Relaxed point defects in Ba5Nb2O11 (C2/c)

Each is one defect in a periodic cell, named by the atoms that it adds and removes. Nearby atoms may have rearranged, and its site needn't be the most stable one. Unless it was free, the lattice is the bulk crystal's, which may come from another functional.

One interstitial H atom (Ba30HNb12O66, charge +1), loosely relaxed in r2SCAN:
109
Lattice="0 -10.4596 0 9.1152 -5.2298 0.0353 -0.5284 0 18.3632" pbc="T T T"
O 0.789 -5.073 0.013
O 2.356 -10.789 0.058
O 3.655 -10.036 0.117
Ba 9.077 -13.941 0.437
Ba 5.956 -8.675 0.406
Ba 2.926 -3.455 0.399
O 4.736 -13.006 1.967
O 1.706 -7.784 2.01
O 7.792 -7.818 1.974
O 6.197 -10.525 2.208
O 3.147 -5.274 2.233
O 7.562 -13.042 2.34
O 0.056 -10.52 2.256
O 1.497 -2.561 2.342
O 4.567 -7.761 2.374
Ba 9.028 -10.461 2.584
Ba 2.917 -10.44 2.63
Ba 5.999 -5.2 2.573
Nb 6.021 -12.186 3.13
Nb 3.001 -6.947 3.14
Nb -0.071 -1.755 3.122
O 4.609 -11.432 4.468
O 1.577 -6.173 4.477
O 7.613 -6.237 4.498
Ba 8.971 -13.958 4.619
O 5.938 -13.752 4.606
Ba 5.958 -8.725 4.609
O 2.915 -8.506 4.614
O 8.952 -8.53 4.634
Ba 2.908 -3.508 4.594
O 7.303 -11.457 4.71
O 4.247 -6.188 4.742
O 1.201 -1.001 4.714
Nb 5.871 -12.201 6.069
Nb 8.888 -6.97 6.103
Nb 2.825 -6.948 6.082
Ba 2.875 -10.444 6.576
Ba -0.18 -5.224 6.623
Ba 5.9 -5.217 6.659
O 1.25 -7.763 6.829
O 4.309 -13 6.855
O 5.742 -10.5 6.927
O 7.325 -7.761 6.906
O 2.677 -5.27 6.987
O 8.75 -5.268 6.954
O 7.157 -13.017 7.22
O 4.097 -7.77 7.25
O 1.045 -2.568 7.227
Ba -0.15 -8.707 8.748
Ba 5.874 -8.734 8.807
Ba 2.856 -3.429 8.801
O 3.413 -10.907 9.124
O 2.124 -10.13 9.115
O 8.111 -10.203 9.206
O 0.288 -5.74 9.205
O 5.141 -4.822 9.215
O 6.405 -5.636 9.252
Ba 5.776 -12.174 9.546
Ba 2.726 -6.857 9.56
Ba 8.753 -6.915 9.588
O 1.317 -2.836 11.132
O 7.434 -13.271 11.155
O 4.383 -8.012 11.177
O 1.196 -7.885 11.442
O 4.161 -13.015 11.495
O -0.068 -10.455 11.499
O 5.903 -10.444 11.505
O 7.258 -7.89 11.5
O 2.924 -5.184 11.536
Ba 2.797 -10.451 11.613
Ba 8.758 -10.442 11.762
Ba 5.711 -5.202 11.778
Nb -0.329 -8.723 12.222
Nb 5.738 -8.717 12.316
Nb 2.674 -3.461 12.314
O 7.488 -14.759 13.7
O 4.374 -9.53 13.719
O 1.317 -4.27 13.707
Ba 5.57 -12.127 13.819
H 1.372 -10.434 13.765
O 1.165 -9.483 13.834
O -0.286 -7.265 13.751
O 5.611 -7.154 13.771
Ba 2.633 -6.945 13.798
O 2.424 -1.824 13.781
O 7.063 -9.419 13.92
Ba 8.594 -7.071 13.868
O 4.032 -4.013 13.906
Nb 8.569 -13.931 15.297
Nb 5.599 -8.716 15.28
Nb 2.538 -3.412 15.273
Ba -0.423 -5.232 15.823
Ba 5.557 -5.243 15.835
Ba 2.644 -10.401 15.97
O 8.649 -15.652 16.08
O 7.051 -13.182 16.099
O 4.049 -7.912 16.084
O 2.584 -5.124 16.11
O 0.953 -2.765 16.134
O 5.544 -10.377 16.208
O 0.838 -7.88 16.305
O 6.905 -7.822 16.353
O 3.801 -2.506 16.395
Ba 2.537 -6.888 18.013
Ba -0.514 -1.646 18.001
Ba 5.637 -12.168 18.068
O 8.098 -11.087 18.372
O 4.982 -5.709 18.367
O 6.279 -4.948 18.369

One interstitial H atom (Ba30HNb12O66, charge -1), loosely relaxed in r2SCAN:
109
Lattice="0 -10.4596 0 9.1152 -5.2298 0.0353 -0.5284 0 18.3632" pbc="T T T"
O 8.531 -10.972 0.046
O 2.295 -10.635 0.026
O 0.723 -5.003 0.047
O 3.592 -9.888 0.078
Ba 5.975 -8.746 0.423
Ba 0.19 -8.593 0.44
Ba 3.001 -3.575 0.388
O 4.646 -12.818 1.956
O 7.727 -7.688 2.017
O 7.477 -13.087 2.245
Ba 6.077 -5.195 2.222
O 6.248 -10.465 2.31
O 1.633 -7.713 2.282
O 4.546 -7.697 2.347
O 1.443 -2.554 2.342
O 0.136 -10.441 2.391
O 3.024 -5.181 2.466
Ba 2.94 -10.442 2.626
Ba -0.036 -5.219 2.62
Nb 6.017 -12.192 3.122
Nb 3.063 -6.897 3.246
Nb -0.076 -1.705 3.16
O 4.623 -11.393 4.505
O 5.89 -13.737 4.561
Ba -0.132 -8.708 4.603
Ba 5.957 -8.711 4.636
O 7.636 -6.218 4.565
Ba 2.901 -3.492 4.628
O 7.338 -11.497 4.708
O 2.949 -8.515 4.685
O 8.936 -8.534 4.657
O 1.551 -6.173 4.665
O 4.249 -6.206 4.823
O 1.254 -1.059 4.766
Nb 5.871 -12.192 6.064
Nb 8.915 -7.001 6.142
Nb 2.787 -6.966 6.164
Ba 5.928 -5.217 6.635
Ba 8.909 -10.467 6.714
Ba 2.864 -10.431 6.658
O 4.318 -12.997 6.864
O 5.784 -10.504 6.946
O 1.281 -7.848 6.951
O 7.354 -7.786 6.963
O 8.814 -5.302 6.99
O 2.675 -5.326 7.143
O 7.178 -13.044 7.169
O 4.124 -7.783 7.289
O 1.067 -2.617 7.271
Ba 8.851 -14.016 8.872
Ba 5.834 -8.747 8.868
Ba 2.93 -3.445 8.855
O 3.491 -10.771 9.22
O 2.178 -10.029 9.205
O 0.145 -5.867 9.24
O 6.529 -5.54 9.236
O 5.34 -4.627 9.204
O 8.052 -10.206 9.251
Ba 5.804 -12.152 9.595
Ba 2.633 -6.995 9.582
Ba 8.738 -6.994 9.612
O 1.457 -2.596 11.132
O 4.476 -7.809 11.228
O 7.482 -13.113 11.251
O -0.233 -10.406 11.394
O 2.798 -5.139 11.351
O 5.775 -10.4 11.523
O 1.241 -7.919 11.544
O 4.274 -2.675 11.514
O 7.315 -7.967 11.567
Ba 2.692 -10.482 11.771
Ba 8.706 -10.483 11.817
Ba 5.704 -5.214 11.788
Nb -0.314 -8.737 12.311
Nb 2.703 -3.487 12.288
Nb 5.719 -8.697 12.376
O 1.235 -4.159 13.611
O 7.348 -14.682 13.699
O 4.265 -9.377 13.733
Ba 5.647 -12.212 13.819
O -0.388 -7.169 13.785
Ba 2.601 -6.987 13.843
Ba 8.675 -6.931 13.845
O 2.678 -1.918 13.787
O 0.919 -9.54 13.857
O 5.775 -7.177 13.87
O 3.947 -4.279 13.852
O 6.974 -9.553 13.954
Nb 2.539 -3.469 15.228
Nb 8.592 -13.987 15.272
Nb 5.627 -8.739 15.33
Ba 2.572 -10.433 15.844
Ba -0.428 -5.258 15.818
O 2.357 -5.205 15.995
O 1.005 -2.666 16.035
O 7.083 -13.168 16.108
O 4.135 -7.831 16.147
Ba 5.394 -5.266 16.056
O 8.536 -5.235 16.125
O 5.366 -10.437 16.18
O 0.868 -7.937 16.252
O 3.865 -2.7 16.365
O 6.976 -8.083 16.505
H 7.505 -5.034 17.412
Ba 5.656 -12.241 18.024
Ba 2.509 -6.957 18.053
Ba -0.344 -1.822 18.089
O 7.009 -5.1 18.264
O 4.253 -5.293 18.379

One interstitial H atom (Ba30HNb12O66, atomic moments summing to 0.9 μB), loosely relaxed in r2SCAN:
109
Lattice="0 -10.4596 0 9.1152 -5.2298 0.0353 -0.5284 0 18.3632" pbc="T T T"
O 8.29 -10.874 0.081
O 0.679 -5.575 0.092
Ba 8.966 -13.63 0.352
Ba 6.118 -8.757 0.385
Ba 2.877 -3.516 0.408
O 4.804 -13.168 2.03
O 0.078 -10.524 2.034
O 1.795 -7.972 2.014
O 7.885 -7.877 1.964
O 3.047 -5.344 2.202
O 6.041 -10.54 2.28
O 4.596 -7.749 2.331
O 1.583 -2.495 2.339
O 7.649 -12.94 2.454
Ba 2.993 -10.458 2.513
Ba 5.986 -5.221 2.547
Ba 8.995 -10.422 2.638
Nb -0.012 -1.672 3.049
Nb 2.999 -7.005 3.142
Nb 6.017 -12.227 3.169
O 7.617 -6.252 4.398
O 4.526 -11.542 4.513
O 1.508 -6.339 4.46
Ba -0.114 -8.726 4.593
Ba 5.935 -8.719 4.592
Ba 2.905 -3.481 4.613
O -0.026 -3.255 4.564
O 1.164 -0.826 4.615
O 6.063 -13.723 4.681
O 3.041 -8.526 4.662
O 4.228 -6.141 4.684
O 7.2 -11.282 4.757
Nb 8.895 -6.927 6.029
Nb 5.834 -12.129 6.12
Nb 2.85 -6.969 6.078
Ba -0.163 -5.205 6.582
Ba 5.871 -5.182 6.626
Ba 2.791 -10.468 6.666
O 7.388 -7.798 6.826
O 2.635 -5.225 6.833
O 4.378 -13.078 6.943
O 1.353 -7.813 6.94
O 8.696 -5.223 6.894
O 5.557 -10.463 7.043
O 1.183 -2.411 7.055
O 7.236 -12.777 7.254
O 4.212 -7.614 7.252
Ba 6.011 -8.617 8.827
Ba 2.668 -3.576 8.812
Ba 8.817 -13.917 8.887
O 8.652 -9.597 9.147
O 0.51 -5.507 9.144
O 2.911 -11.264 9.23
O 1.977 -10.09 9.201
O 6.5 -5.528 9.186
O 5.225 -4.717 9.182
Ba 2.697 -6.988 9.525
Ba 5.584 -12.278 9.561
Ba -0.177 -1.598 9.552
O 7.385 -13.079 11.248
O 5.878 -10.313 11.201
O 4.383 -7.84 11.236
O 2.799 -5.102 11.342
O 1.11 -7.83 11.363
O 7.233 -7.802 11.431
O 1.299 -2.604 11.409
O -0.292 -10.404 11.532
O 4.168 -13.002 11.604
Ba 8.768 -10.459 11.705
Ba 5.762 -5.248 11.734
Ba 2.618 -10.483 11.774
Nb -0.345 -8.666 12.343
Nb 5.765 -8.728 12.256
Nb 2.697 -3.504 12.371
O 4.337 -9.499 13.608
Ba 2.704 -6.976 13.586
O 1.213 -4.254 13.688
Ba -0.395 -1.834 13.713
O 7.207 -14.699 13.756
O 8.688 -12.291 13.825
Ba 5.685 -12.177 13.753
O 7.021 -9.466 13.774
O 1.074 -9.335 13.811
O 5.661 -7.171 13.794
O 3.911 -4.359 13.86
O 2.609 -2.012 13.998
Nb 8.54 -13.984 15.108
Nb 5.569 -8.707 15.213
Nb 2.461 -3.659 15.307
Ba 2.537 -10.403 15.78
Ba 5.597 -5.233 15.807
Ba 8.508 -10.462 15.89
O 5.467 -10.471 15.985
O -0.34 -10.434 16.01
H 1.37 -7.107 16.027
O 2.243 -5.476 15.984
O 4.058 -7.95 16.077
O 7.153 -13.115 16.165
O 6.954 -7.998 16.343
O 1.009 -2.894 16.292
O 0.938 -7.917 16.392
O 3.899 -3.154 16.47
Ba 5.352 -12.137 17.958
Ba 8.582 -6.76 17.998
Ba 2.708 -6.98 18.146
O 2.435 -11.294 18.313
O 3.308 -10.078 18.346
O 5.097 -5.843 18.358
O 6.316 -4.967 18.368

One interstitial Al atom (AlBa30Nb12O66, charge +3), loosely relaxed in r2SCAN:
109
Lattice="0 -10.4596 0 9.1152 -5.2298 0.0353 -0.5284 0 18.3632" pbc="T T T"
O 2.105 -11.106 0.009
O 0.154 -6.225 0.005
O 3.592 -11.097 0.082
O 6.923 -4.692 0.2
Ba 0.294 -8.901 0.381
Ba 3.044 -3.21 0.4
Ba 5.208 -9.197 0.515
Al 6.212 -6.379 0.478
O 4.849 -6.873 1.523
O 7.479 -7.022 1.642
O 2.532 -8.203 1.68
O 2.746 -5.222 2.131
O 1.108 -2.558 2.087
O 4.646 -12.856 2.328
O 7.529 -12.906 2.365
O 0.173 -10.272 2.539
O 6.268 -10.298 2.492
Ba 0 -5.156 2.465
Ba 2.838 -10.631 2.74
Nb 3.159 -6.878 2.935
Ba 6.016 -4.793 2.868
Nb 8.867 -6.832 3.052
Nb 6.102 -12.01 3.291
O 1.642 -6.332 4.246
O 2.995 -8.493 4.419
O 8.721 -8.422 4.4
O 4.436 -6.329 4.353
O 7.654 -6.039 4.57
Ba 2.861 -3.417 4.595
O 1.277 -1.17 4.619
O 4.667 -11.275 4.707
Ba 8.935 -13.893 4.756
O 5.796 -13.67 4.794
O 7.374 -11.545 4.838
Ba 5.949 -8.738 4.829
Nb 2.835 -7.022 5.899
Nb -0.134 -1.743 6
Nb 5.816 -12.192 6.244
Ba 5.923 -5.3 6.638
O 2.986 -5.242 6.589
Ba 2.86 -10.409 6.724
Ba 8.872 -10.41 6.71
O 4.231 -7.855 6.883
O 1.345 -7.675 6.87
O 7.43 -7.742 6.875
O 1.132 -2.763 7.026
O -0.066 -0.097 6.95
O 6.049 -10.488 7.087
O 4.248 -12.726 7.205
O 7.056 -13.229 7.265
Ba 2.892 -3.766 8.73
Ba 5.909 -8.493 8.835
Ba 8.855 -13.961 8.877
O 5.071 -5.773 9.136
O 2.165 -10.009 9.248
O -0.191 -5.973 9.166
O 6.57 -5.778 9.159
O 3.662 -9.917 9.268
O 8.146 -9.923 9.255
Ba -0.217 -1.787 9.489
Ba 5.907 -11.89 9.611
Ba 2.815 -7.303 9.63
O 4.01 -2.55 11.053
O 7.252 -13.426 11.219
O 2.863 -5.207 11.187
O 1.165 -2.919 11.245
O -0.075 -10.456 11.331
O 1.042 -7.81 11.401
O 7.131 -7.785 11.591
Ba -0.25 -5.293 11.707
Ba 5.736 -5.341 11.676
Ba 2.779 -10.445 11.795
O 5.952 -10.438 11.779
O 4.262 -8.035 11.818
Nb 2.76 -3.546 12.121
Nb 8.737 -14.024 12.271
Nb 5.873 -8.745 12.62
Ba -0.221 -1.761 13.55
O 1.441 -4.457 13.609
O 4.136 -4.132 13.562
O 2.561 -2.001 13.605
O 7.433 -14.918 13.674
O 8.595 -12.49 13.718
Ba 5.701 -12.357 13.729
Ba 2.566 -7.03 13.743
O 0.988 -9.498 13.788
O 4.537 -9.841 14.204
O 7.151 -9.122 14.163
O 5.426 -7.239 14.236
Nb 2.642 -3.542 15.069
Nb -0.438 -8.848 15.184
Nb 5.353 -8.738 15.57
Ba 8.661 -10.632 15.714
Ba 5.659 -5.076 15.704
Ba 2.378 -10.684 15.831
O 2.911 -5.252 15.854
O 7.146 -13.184 16.006
O 1.094 -2.887 15.965
O 4.013 -2.579 16.044
O 0.902 -7.952 16.175
O 8.592 -5.276 16.18
O 3.711 -8.506 16.435
O 6.22 -9.982 16.76
O 5.901 -7.23 17.331
Ba 8.493 -7.465 17.789
Ba 2.326 -6.605 17.867
Ba 5.812 -12.373 17.974
O 0.187 -4.847 18.215
O 4.889 -4.668 18.365

One interstitial Al atom (AlBa30Nb12O66, charge +1), loosely relaxed in r2SCAN:
109
Lattice="0 -10.4596 0 9.1152 -5.2298 0.0353 -0.5284 0 18.3632" pbc="T T T"
O 1.153 -5.517 0.014
O 2.334 -11.011 0.054
O 3.722 -10.496 0.107
O 5.428 -4.496 0.093
O 8.509 -14.432 0.225
Ba 2.944 -3.24 0.324
Ba 5.914 -9.165 0.4
Al 8.775 -14.099 1.871
O 3.994 -8.092 2
O 7.326 -7.44 1.989
O 1.08 -2.616 2.147
O 2.986 -5.441 2.242
O 4.458 -12.896 2.314
O 1.108 -7.906 2.276
O 6.398 -10.624 2.372
Ba 0.006 -5.304 2.452
O 7.388 -13.315 2.551
O -0.043 -10.418 2.574
Ba 2.757 -10.622 2.681
Ba 5.803 -5.143 2.653
Nb 2.824 -7.109 3.125
Nb 8.766 -7.083 3.18
Nb 5.896 -12.191 3.307
O 8.614 -8.597 4.478
O 4.207 -6.524 4.505
O 4.643 -11.275 4.583
O 2.602 -8.615 4.607
O 1.515 -6.162 4.564
O 7.539 -6.168 4.66
Ba 2.773 -3.558 4.691
O 5.668 -3.356 4.727
O 1.139 -1.241 4.694
Ba 5.836 -8.792 4.76
O 7.282 -11.715 4.859
Ba 8.828 -14.013 4.991
Nb 2.717 -7.024 6.058
Nb 8.815 -7.021 6.115
Nb 5.831 -12.32 6.218
Ba 2.831 -10.523 6.631
Ba 8.822 -10.444 6.72
Ba 5.742 -5.354 6.702
O 4.145 -12.924 6.871
O 7.278 -7.832 6.943
O 2.935 -5.338 6.891
O 4.079 -7.991 7.006
O 1.211 -7.681 7.018
O 1.006 -2.846 6.976
O 5.891 -10.625 7.076
O 8.866 -5.417 7.106
O 7.034 -13.306 7.31
Ba 2.741 -3.334 8.839
Ba -0.138 -8.828 8.863
Ba 5.739 -8.776 8.898
O 2.021 -10.757 9.115
O 3.522 -10.843 9.151
O 8.173 -9.949 9.244
O 5.674 -6.119 9.217
O 0.505 -5.146 9.186
O 4.929 -4.824 9.191
Ba 2.855 -6.764 9.548
Ba 5.785 -12.149 9.638
Ba 8.732 -7.131 9.607
O 7.288 -13.528 11.021
O 1.017 -7.792 11.102
O -0.109 -10.446 11.249
O 1.223 -2.774 11.329
O 4.085 -12.981 11.368
O 4.251 -8.097 11.359
O 2.825 -5.167 11.476
O 6.003 -10.386 11.565
O 7.114 -7.731 11.553
Ba 2.686 -10.456 11.688
Ba -0.286 -5.162 11.742
Ba 5.71 -5.231 11.741
Nb -0.319 -8.723 12.107
Nb 2.73 -3.465 12.319
Nb 5.716 -8.707 12.441
O 8.445 -12.408 13.453
O 7.503 -14.911 13.616
O 1.05 -9.296 13.581
Ba -0.318 -1.693 13.619
Ba 5.646 -12.112 13.787
O 4.442 -9.619 13.84
Ba 2.652 -6.937 13.783
O 1.358 -4.309 13.757
O 4.091 -4.038 13.77
O 2.489 -1.898 13.762
O 5.431 -7.109 13.911
O 7.092 -9.155 14.04
Nb 8.679 -13.894 15.033
Nb 2.541 -3.432 15.256
Nb 5.574 -8.61 15.413
Ba 2.667 -10.553 15.746
O 0.868 -7.481 15.714
Ba 5.665 -4.991 15.681
O 7.094 -13.18 15.796
Ba -0.424 -5.199 15.858
O -0.089 -10.241 15.984
O 2.835 -5.131 16.028
O 3.909 -12.931 16.194
O 3.846 -8.217 16.205
O 1.015 -2.802 16.229
O 5.874 -10.259 16.336
O 6.472 -7.453 16.68
Ba 1.117 -8.377 18.013
Ba 6.02 -12.668 18.06
Ba 8.437 -6.487 18.063
Ba 3.548 -6.365 18.051
O 8.347 -11.306 18.359

One interstitial Al atom (AlBa30Nb12O66, charge -1), loosely relaxed in r2SCAN:
109
Lattice="0 -10.4596 0 9.1152 -5.2298 0.0353 -0.5284 0 18.3632" pbc="T T T"
O 2.214 -10.673 0.035
O 3.507 -9.895 0.041
O 8.37 -10.972 0.064
O 0.74 -5.574 0.12
O 5.895 -6.536 0.233
Ba 6.078 -8.949 0.435
Ba 0.148 -8.409 0.438
Ba 2.629 -3.36 0.367
O 8.085 -8.116 1.952
O 4.723 -13.112 2.055
O 2.944 -5.39 2.175
O 8.913 -5.38 2.244
O 6.049 -10.553 2.42
O 1.68 -8.047 2.419
O 7.622 -12.984 2.477
O 4.564 -7.849 2.473
O 1.716 -2.39 2.516
Ba 3.001 -10.443 2.623
Ba 9.005 -10.554 2.703
Ba 6.065 -5.309 2.845
Nb 0.003 -1.816 3.107
Nb 5.989 -12.288 3.188
Nb 3.046 -6.972 3.211
O 7.551 -6.498 4.498
O 4.544 -11.595 4.583
Ba -0.058 -8.734 4.608
O 1.544 -6.321 4.612
O 0.054 -3.335 4.639
O 6.07 -13.791 4.711
Ba 5.922 -8.831 4.717
O 4.229 -6.112 4.723
Ba 2.911 -3.527 4.694
O 1.101 -0.82 4.702
O 7.249 -11.377 4.818
O 3.09 -8.549 4.825
Nb 8.892 -6.974 6.088
Nb 5.894 -12.187 6.152
Nb 2.834 -7 6.159
Ba 2.835 -10.533 6.668
Ba -0.147 -5.229 6.663
Ba 5.845 -5.239 6.71
O 8.634 -5.269 6.918
O 5.606 -10.506 7.029
O 7.432 -7.877 6.953
O 2.68 -5.253 6.97
O 4.41 -2.657 6.965
O 1.366 -7.831 7.054
O 1.187 -2.434 7.155
O 7.262 -12.854 7.313
O 4.252 -7.593 7.314
Ba -0.232 -8.822 8.84
Ba 5.906 -8.727 8.877
Ba 2.8 -3.487 8.859
O 3.284 -11.039 9.228
O 1.992 -10.278 9.178
O 8.29 -9.879 9.204
O 6.476 -5.565 9.236
O 0.493 -5.357 9.227
O 5.218 -4.738 9.209
Ba 5.687 -12.209 9.568
Ba 8.79 -6.983 9.563
Ba 2.663 -6.906 9.559
O 7.584 -12.944 11.102
O 4.48 -7.775 11.158
O 1.392 -2.572 11.22
O 8.725 -15.61 11.416
O 5.738 -10.368 11.386
O 1.266 -8.012 11.399
O 2.704 -5.155 11.446
O 7.318 -7.967 11.496
O 4.262 -2.718 11.518
Ba 2.646 -10.445 11.746
Ba 5.705 -5.218 11.72
Ba 8.729 -10.412 11.771
Nb -0.345 -8.675 12.234
Nb 5.722 -8.687 12.302
Nb 2.688 -3.457 12.324
O 7.229 -14.451 13.575
O 4.236 -9.317 13.638
O -0.228 -7.112 13.703
O 5.832 -7.134 13.747
O 1.17 -4.103 13.691
Ba -0.382 -1.707 13.7
Ba 5.568 -12.095 13.797
O 0.863 -9.521 13.773
Ba 2.567 -6.929 13.768
O 2.628 -1.884 13.771
O 6.901 -9.588 13.872
O 3.866 -4.291 13.86
Nb 8.623 -13.85 15.201
Nb 5.567 -8.707 15.259
Nb 2.436 -3.44 15.278
Ba 5.65 -5.172 15.459
Ba 2.48 -10.443 15.835
O 7.17 -12.851 15.91
Ba 8.619 -10.403 15.9
O 4.12 -7.668 15.942
O 8.343 -5.156 15.863
O 5.237 -10.354 16.14
O 2.299 -5.131 16.135
O 0.98 -2.571 16.177
O 3.86 -2.623 16.239
O 0.924 -8.028 16.281
O 7 -8.107 16.35
Ba 5.565 -12.238 17.965
Ba 2.654 -7.001 18
Ba 8.214 -6.536 18.027
O 6.577 -4.207 18.131
Al 5.019 -4.885 18.34

One interstitial Al atom (AlBa30Nb12O66, atomic moments summing to 0.8 μB), relaxed in r2SCAN:
109
Lattice="0 -10.4596 0 9.1152 -5.2298 0.0353 -0.5284 0 18.3632" pbc="T T T"
O 3.664 -10.137 0.04
Ba 3.454 -4.049 0.339
Ba 8.933 -14.186 0.511
O 4.984 -6.325 0.459
Ba 5.904 -8.822 0.626
O 7.841 -6.182 1.168
O 6.171 -10.998 1.933
O 1.308 -2.367 1.963
O 2.804 -5.577 2.324
O 1.458 -8.204 2.403
O 4.515 -2.847 2.36
O 7.455 -13.472 2.527
Ba -0.058 -5.43 2.546
Ba 2.93 -10.666 2.594
O 7.494 -8.507 2.561
O 4.31 -8.204 2.585
Ba 5.788 -5.329 2.862
Nb 8.85 -7.247 3.027
Nb 6.011 -12.393 3.174
Nb 2.852 -7.217 3.287
O 4.617 -11.501 4.528
O 7.539 -6.352 4.485
O 1.099 -0.861 4.463
O 7.258 -11.491 4.62
Ba 2.89 -3.568 4.65
O 0.154 -3.347 4.581
Ba 5.898 -8.817 4.736
Ba -0.136 -8.746 4.733
O 1.445 -6.384 4.669
O 4.168 -6.289 4.721
O 5.921 -13.85 4.841
O 2.853 -8.605 4.923
Nb -0.131 -1.728 5.907
Nb 5.894 -12.21 6.115
Nb 2.79 -6.973 6.209
Ba 2.866 -10.539 6.701
Ba 8.905 -10.441 6.682
Ba 5.906 -5.364 6.653
O 5.814 -10.457 6.943
O 7.523 -7.834 6.895
O 8.834 -5.26 6.867
O 2.773 -5.177 6.901
O 4.398 -12.906 7.07
O 1.281 -2.363 7.085
O 7.339 -12.826 7.206
O 1.339 -7.638 7.253
O 4.245 -7.606 7.3
Ba 8.807 -14.122 8.848
Ba 2.871 -3.536 8.802
Ba 5.898 -8.691 8.866
O 5.555 -4.549 9.127
O 3.652 -10.409 9.237
O 2.236 -9.9 9.224
O 8.182 -9.893 9.236
O 6.554 -5.672 9.198
O 0.539 -4.947 9.183
Ba -0.264 -1.865 9.436
Ba 5.801 -12.084 9.519
Ba 2.772 -7.063 9.597
O 7.323 -13.245 11.209
O 3.054 -5.044 11.229
O -0.087 -10.335 11.254
O 1.071 -7.656 11.316
O 1.306 -2.676 11.267
O 4.17 -12.863 11.363
O 7.203 -7.718 11.535
O 6.025 -10.325 11.574
O 4.319 -7.95 11.573
Ba 2.773 -10.405 11.745
Ba -0.251 -5.172 11.7
Ba 5.802 -5.228 11.667
Nb -0.295 -8.666 12.184
Nb 2.786 -3.433 12.213
Nb 5.85 -8.669 12.503
O 7.485 -14.784 13.627
O 8.625 -12.347 13.624
Ba 5.788 -12.134 13.58
O 1.518 -4.429 13.562
Ba -0.261 -1.624 13.554
O 1.035 -9.37 13.691
O 4.119 -3.941 13.745
O 2.528 -1.867 13.71
Ba 2.668 -6.937 13.805
O 4.617 -9.594 13.994
O 5.597 -7.035 13.981
O 7.199 -9.078 14.058
Nb -0.416 -8.701 15.132
Nb 2.568 -3.439 15.154
Nb 5.653 -8.454 15.487
Ba 5.668 -4.889 15.502
Ba 2.578 -10.403 15.742
Ba -0.37 -5.336 15.749
O 0.848 -2.883 15.726
O 7.175 -13.017 15.881
O 1.001 -7.745 15.927
O -0.397 -10.329 16.111
O 3.94 -8.136 16.145
O 2.763 -5.103 16.066
O 3.674 -2.403 16.349
O 6.212 -9.933 16.551
O 6.441 -7.085 16.911
Ba 5.66 -12.148 17.872
Ba -0.071 -2.012 17.857
O 5.962 -4.233 18.011
Ba 2.244 -7.365 18.107
O 1.648 -10.245 18.282
O -0.438 -6.293 18.344
Al 6.046 -5.938 18.297
O 0.282 -4.972 18.344

One interstitial Al atom (AlBa30Nb12O66, charge +2, atomic moments summing to 0.9 μB), loosely relaxed in r2SCAN:
109
Lattice="0 -10.4596 0 9.1152 -5.2298 0.0353 -0.5284 0 18.3632" pbc="T T T"
O 2.274 -10.624 0.026
O 3.578 -9.903 0.043
Ba 0.069 -8.673 0.384
Ba 3.048 -3.417 0.35
O 7.787 -7.89 1.651
O 4.784 -12.505 1.978
O 1.918 -7.866 2.054
O 1.456 -2.499 2.182
O 7.594 -12.671 2.35
O 3.177 -5.245 2.293
O 4.856 -7.649 2.379
O 8.815 -5.185 2.426
Ba 0.077 -5.159 2.479
Ba 6.039 -4.979 2.529
Ba 2.978 -10.43 2.607
O 6.291 -9.954 2.766
Al 6.5 -8.174 2.775
Nb -0.005 -1.689 3.136
Nb 3.104 -6.903 3.21
Nb 6.089 -11.959 3.272
O 7.126 -7.102 4.059
O 1.59 -6.29 4.441
O 5.959 -13.631 4.484
O 1.254 -0.937 4.532
Ba -0.092 -8.593 4.564
Ba 2.856 -3.497 4.649
O 0.094 -3.393 4.555
O 4.572 -11.379 4.655
O 2.963 -8.531 4.674
O 4.241 -6.229 4.792
O 7.245 -11.389 4.934
Ba 5.547 -8.921 5.376
Nb 8.828 -7.118 5.941
Nb 2.759 -7.02 6.144
Nb 5.797 -12.259 6.19
O 8.518 -5.292 6.454
Ba 2.666 -10.606 6.688
Ba -0.186 -5.246 6.696
Ba 5.826 -5.236 6.686
O 4.3 -2.777 6.847
O 1.215 -7.839 6.905
O 2.597 -5.294 6.9
O 7.404 -7.911 6.978
O 1.129 -2.424 7.074
O 7.129 -13.111 7.231
O 5.586 -10.699 7.293
O 4.089 -7.778 7.312
Ba 8.795 -14.159 8.811
Ba 2.739 -3.587 8.857
Ba 5.945 -8.695 8.995
O 3.008 -11.275 9.208
O 1.877 -10.296 9.17
O 8.419 -9.834 9.223
O 6.509 -5.617 9.191
O 0.501 -5.499 9.234
O 5.233 -4.809 9.196
Ba 5.662 -12.293 9.61
Ba 2.614 -7.015 9.622
Ba -0.243 -1.788 9.553
O 7.589 -13.081 11.098
O 4.452 -7.889 11.164
O 5.826 -10.406 11.341
O 1.359 -2.738 11.277
O -0.28 -10.444 11.43
O 1.299 -8.039 11.518
O 7.276 -7.928 11.483
O 2.847 -5.23 11.46
O 4.248 -2.707 11.53
Ba 2.643 -10.521 11.761
Ba 8.763 -10.46 11.788
Ba 5.744 -5.28 11.759
Nb 5.736 -8.751 12.282
Nb -0.332 -8.731 12.27
Nb 2.727 -3.545 12.341
O 7.344 -14.636 13.654
O 4.316 -9.449 13.661
O -0.292 -7.183 13.733
O 1.304 -4.267 13.721
Ba -0.355 -1.733 13.737
Ba 5.668 -12.224 13.807
O 7.017 -9.54 13.839
O 5.729 -7.18 13.78
Ba 2.628 -6.974 13.792
O 2.641 -1.945 13.803
O 0.925 -9.571 13.877
O 4.015 -4.244 13.904
Nb -0.432 -8.737 15.217
Nb 5.65 -8.725 15.18
Nb 2.581 -3.481 15.27
Ba 2.61 -10.46 15.812
Ba -0.398 -5.257 15.77
Ba 5.645 -5.228 15.806
O 7.149 -13.076 15.996
O 5.463 -10.416 16.117
O 4.17 -7.884 16.115
O 2.504 -5.179 16.129
O 8.438 -5.175 16.136
O 1.056 -2.687 16.129
O 0.899 -7.962 16.357
O 6.983 -8.018 16.372
O 3.895 -2.64 16.39
Ba 5.74 -12.316 17.952
Ba 2.616 -6.905 18.008
Ba -0.446 -1.68 17.968
O 0.306 -5.155 18.335
O 8.05 -10.997 18.365
Ba 5.426 -8.958 18.354
O 4.824 -5.222 18.379
O 6.167 -4.55 18.371
